Relaxed surfaces of TiHfN4Zn2 (Pmn21)

Miller indices refer to the conventional cell with roughly a = 3.1 Å, b = 5.5 Å, c = 10.4 Å. A slab's termination, or an adsorbate's site, needn't be the most stable one. Unless it was free, the lattice is the bulk crystal's, which may come from another functional.

A (100) slab (8 Hf, 32 N, 8 Ti and 16 Zn atoms), relaxed in r2SCAN+rVV10:
64
Lattice="5.451 0 0 0 10.3989 0 0 0 25.9389" pbc="T T F"
N 3.84 0.722 7.208
Zn 3.365 2.463 7.238
N 4.187 6.09 7.372
N 2.252 3.872 7.548
Zn 4.621 7.899 7.479
N 0.67 9.073 7.518
Hf 0.516 4.997 7.562
Ti 2.272 10.126 7.749
Ti 3.281 5.229 8.736
Hf 4.975 0.029 8.801
N 1.455 6.097 8.93
N 3.297 8.978 8.903
N 1.454 0.884 9.045
N 5.008 3.892 8.959
Zn 1.399 2.806 9.13
Zn 1.479 8.006 9.116
N 4.031 0.952 10.537
Zn 4.048 2.876 10.559
Hf 0.488 5.173 10.64
N 4.024 6.113 10.554
Zn 4.146 8.036 10.558
N 0.523 9.068 10.623
N 2.266 3.856 10.723
Ti 2.272 0.034 10.762
Ti 3.179 5.222 12.012
N 4.974 3.885 12.147
N 3.205 9.082 12.066
Hf 4.983 10.376 12.11
N 1.444 0.93 12.202
N 1.451 6.163 12.18
Zn 1.419 8.085 12.226
Zn 1.384 2.846 12.265
Zn 4.032 2.885 13.713
N 4.007 6.13 13.737
Zn 4.067 8.046 13.674
N 4 0.963 13.759
Hf 0.468 5.177 13.829
N 0.477 9.085 13.792
Ti 2.272 0.022 13.927
N 2.246 3.882 13.873
Ti 3.179 5.233 15.177
N 3.185 9.056 15.216
N 4.928 3.868 15.316
Hf 4.963 10.373 15.298
N 1.428 0.914 15.385
Zn 1.305 2.837 15.381
N 1.42 6.152 15.402
Zn 1.403 8.076 15.38
Zn 3.972 2.806 16.823
Zn 4.052 8.006 16.809
N 3.997 6.083 16.894
N 3.996 0.898 17.008
N 2.154 3.779 17.036
N 0.443 9.092 16.98
Hf 0.476 5.229 17.138
Ti 2.17 0.03 17.203
Ti 3.179 4.926 18.19
N 4.781 3.873 18.421
N 3.199 9.072 18.391
Hf 4.935 10.196 18.377
Zn 0.83 2.699 18.46
N 1.264 0.891 18.566
N 1.611 5.921 18.731
Zn 2.086 7.662 18.701

A (130) slab (14 Hf, 56 N, 14 Ti and 28 Zn atoms), relaxed in r2SCAN+rVV10:
112
Lattice="10.3989 0 0 0 10.8456 0 0 0 24.5834" pbc="T T F"
Zn 2.541 8.015 7.244
Zn 7.652 9.718 7.211
N 0.827 8.58 7.308
N 5.958 9.083 7.334
N 0.817 3.166 7.498
N 6.09 3.317 7.475
N 3.887 6.808 7.517
N 9.093 10.802 7.548
N 3.89 1.402 7.666
Zn 2.652 2.835 7.662
Zn 7.896 3.65 7.687
Hf 5.023 5.088 7.652
N 9.051 5.12 7.672
Hf 10.141 6.84 7.678
Ti 10.221 1.531 7.805
Ti 4.936 10.663 7.837
Ti 5.26 2.475 8.91
Ti 0.049 4.13 8.925
Hf 5.193 7.931 8.897
Hf 10.386 9.579 8.887
N 0.916 0.644 9.04
N 3.817 4.123 8.961
N 6.106 0.668 9.087
N 9.088 2.47 9.097
Zn 2.803 5.95 9.135
N 0.886 5.987 9.113
N 6.096 5.999 9.09
N 9.082 7.821 9.1
N 3.897 9.674 9.147
Zn 2.82 0.591 9.227
Zn 8.016 0.686 9.197
Zn 8.006 6.042 9.2
N 0.943 3.36 10.62
N 6.1 3.407 10.597
N 3.87 6.86 10.625
Zn 2.873 3.308 10.675
Zn 8.021 3.452 10.729
Ti 5.218 5.282 10.736
Ti 10.387 6.823 10.701
Zn 2.858 8.631 10.71
N 0.933 8.741 10.704
N 6.147 8.687 10.747
Zn 8.075 8.777 10.689
N 9.062 10.56 10.716
N 3.83 1.492 10.782
Hf 10.38 1.489 10.77
N 9.069 5.23 10.752
Hf 5.193 10.568 10.789
N 0.98 6.078 12.175
Zn 2.897 6.103 12.246
N 6.126 6.107 12.194
Ti 0.068 9.533 12.216
Zn 2.842 0.557 12.312
Zn 8.097 0.577 12.337
N 9.077 2.42 12.305
Hf 5.2 2.484 12.259
Hf 0 4.196 12.324
N 3.877 4.259 12.278
Zn 8.041 6.122 12.271
N 9.119 7.935 12.282
N 3.92 9.59 12.301
N 0.927 0.572 12.389
N 6.18 0.601 12.409
Ti 5.267 7.992 12.367
Ti 0.019 1.397 13.847
N 3.87 1.45 13.832
Hf 5.181 5.19 13.813
N 9.03 5.187 13.801
Hf 10.393 6.957 13.794
N 0.948 8.838 13.837
Zn 2.822 3.227 13.854
Zn 8.073 3.372 13.909
N 3.862 6.965 13.868
Zn 2.875 8.748 13.895
N 6.132 8.784 13.879
Zn 8.058 8.894 13.874
Ti 5.187 10.702 13.883
N 0.901 3.272 13.987
N 6.143 3.32 13.964
N 9.07 10.665 13.958
Zn 2.806 0.638 15.384
Zn 8.003 0.729 15.449
Zn 2.817 5.994 15.386
Zn 8.02 6.088 15.357
N 9.097 7.851 15.436
N 0.897 0.681 15.493
N 6.085 0.692 15.47
N 3.888 4.21 15.487
N 0.906 6.012 15.497
N 6.115 6.036 15.543
N 3.882 9.704 15.483
N 9.017 2.557 15.622
Ti 5.249 2.549 15.658
Ti 0.061 4.205 15.674
Hf 5.186 7.946 15.696
Hf 10.392 9.594 15.686
Ti 10.135 6.862 16.746
Ti 5.022 5.148 16.779
N 3.852 1.559 16.912
Hf 10.223 1.592 16.931
Zn 2.697 3.03 16.897
Zn 7.851 3.844 16.922
N 9.089 5.277 16.917
Hf 4.942 10.685 16.906
N 3.894 6.723 17.035
N 0.89 3.363 17.108
N 6.017 3.513 17.086
N 9.086 10.717 17.066
N 0.759 8.442 17.25
N 6.026 8.945 17.275
Zn 7.741 9.51 17.339
Zn 2.452 7.807 17.372

A (100) slab (12 Hf, 48 N, 12 Ti and 24 Zn atoms), relaxed in r2SCAN+rVV10 with the first 32 atoms held:
96
Lattice="5.451 0 0 0 10.3989 0 0 0 32.1897" pbc="T T F"
Ti 2.335 0 13.751
N 4.008 0.904 13.751
Zn 4.066 2.828 13.751
N 2.298 3.857 13.751
Hf 0.43 5.092 13.751
N 3.997 6.059 13.751
Zn 4.026 7.98 13.751
N 0.437 9.007 13.751
N 1.454 0.86 15.314
Zn 1.425 2.781 15.314
N 5.014 3.808 15.314
Ti 3.116 5.199 15.314
N 1.443 6.103 15.314
Zn 1.386 8.027 15.314
N 3.153 9.057 15.314
Hf 5.021 10.292 15.314
Ti 2.335 0 16.876
N 4.008 0.904 16.876
Zn 4.066 2.828 16.876
N 2.298 3.857 16.876
Hf 0.43 5.092 16.876
N 3.997 6.059 16.876
Zn 4.026 7.98 16.876
N 0.437 9.007 16.876
N 1.454 0.86 18.439
Zn 1.425 2.781 18.439
N 5.014 3.808 18.439
Ti 3.116 5.199 18.439
N 1.443 6.103 18.439
Zn 1.386 8.027 18.439
N 3.153 9.057 18.439
Hf 5.021 10.292 18.439
N 3.818 0.633 7.213
Zn 3.345 2.38 7.238
N 4.162 6.013 7.359
Zn 4.698 7.771 7.383
N 2.233 3.794 7.524
Hf 0.491 4.902 7.542
N 0.645 9.002 7.502
Ti 2.252 10.055 7.748
Ti 3.253 5.168 8.755
Hf 4.954 10.329 8.806
N 1.429 6.028 8.897
N 1.423 0.816 9.029
N 4.988 3.817 8.951
N 3.214 8.971 8.999
Zn 1.382 2.738 9.115
Zn 1.441 7.93 9.128
N 4.023 0.895 10.535
N 4.003 6.037 10.544
Zn 4.027 2.829 10.572
Hf 0.474 5.1 10.609
Zn 4.098 7.953 10.589
N 0.459 8.986 10.604
N 2.257 3.798 10.664
Ti 2.312 10.385 10.69
N 4.991 3.816 12.144
Ti 3.153 5.194 12.093
N 1.434 6.111 12.149
N 3.157 9.055 12.132
Hf 5.009 10.288 12.108
N 1.441 0.874 12.162
Zn 1.413 2.792 12.218
Zn 1.379 8.023 12.204
N 4.017 0.911 20.041
Zn 4.072 2.823 19.986
N 4.011 6.073 20.027
Zn 4.038 7.991 19.971
N 0.46 9.015 20.046
N 2.294 3.855 20.057
Hf 0.442 5.089 20.082
Ti 2.298 10.393 20.097
Ti 3.139 5.186 21.5
N 3.194 8.998 21.526
N 1.448 0.837 21.646
Zn 1.353 2.753 21.601
N 4.992 3.786 21.586
Zn 1.424 8.029 21.618
Hf 4.977 10.299 21.581
N 1.428 6.095 21.654
Zn 4.01 2.731 23.062
Zn 4.069 7.938 23.075
N 2.237 3.771 23.191
N 4.028 6.015 23.161
N 0.463 9.016 23.239
N 4.022 0.828 23.293
Hf 0.497 5.13 23.383
Ti 2.198 10.367 23.434
Ti 3.199 4.856 24.442
Hf 4.96 10.101 24.648
N 4.806 3.803 24.688
N 3.218 8.994 24.666
N 1.289 0.814 24.831
Zn 0.753 2.572 24.807
N 1.633 5.833 24.977
Zn 2.106 7.579 24.951
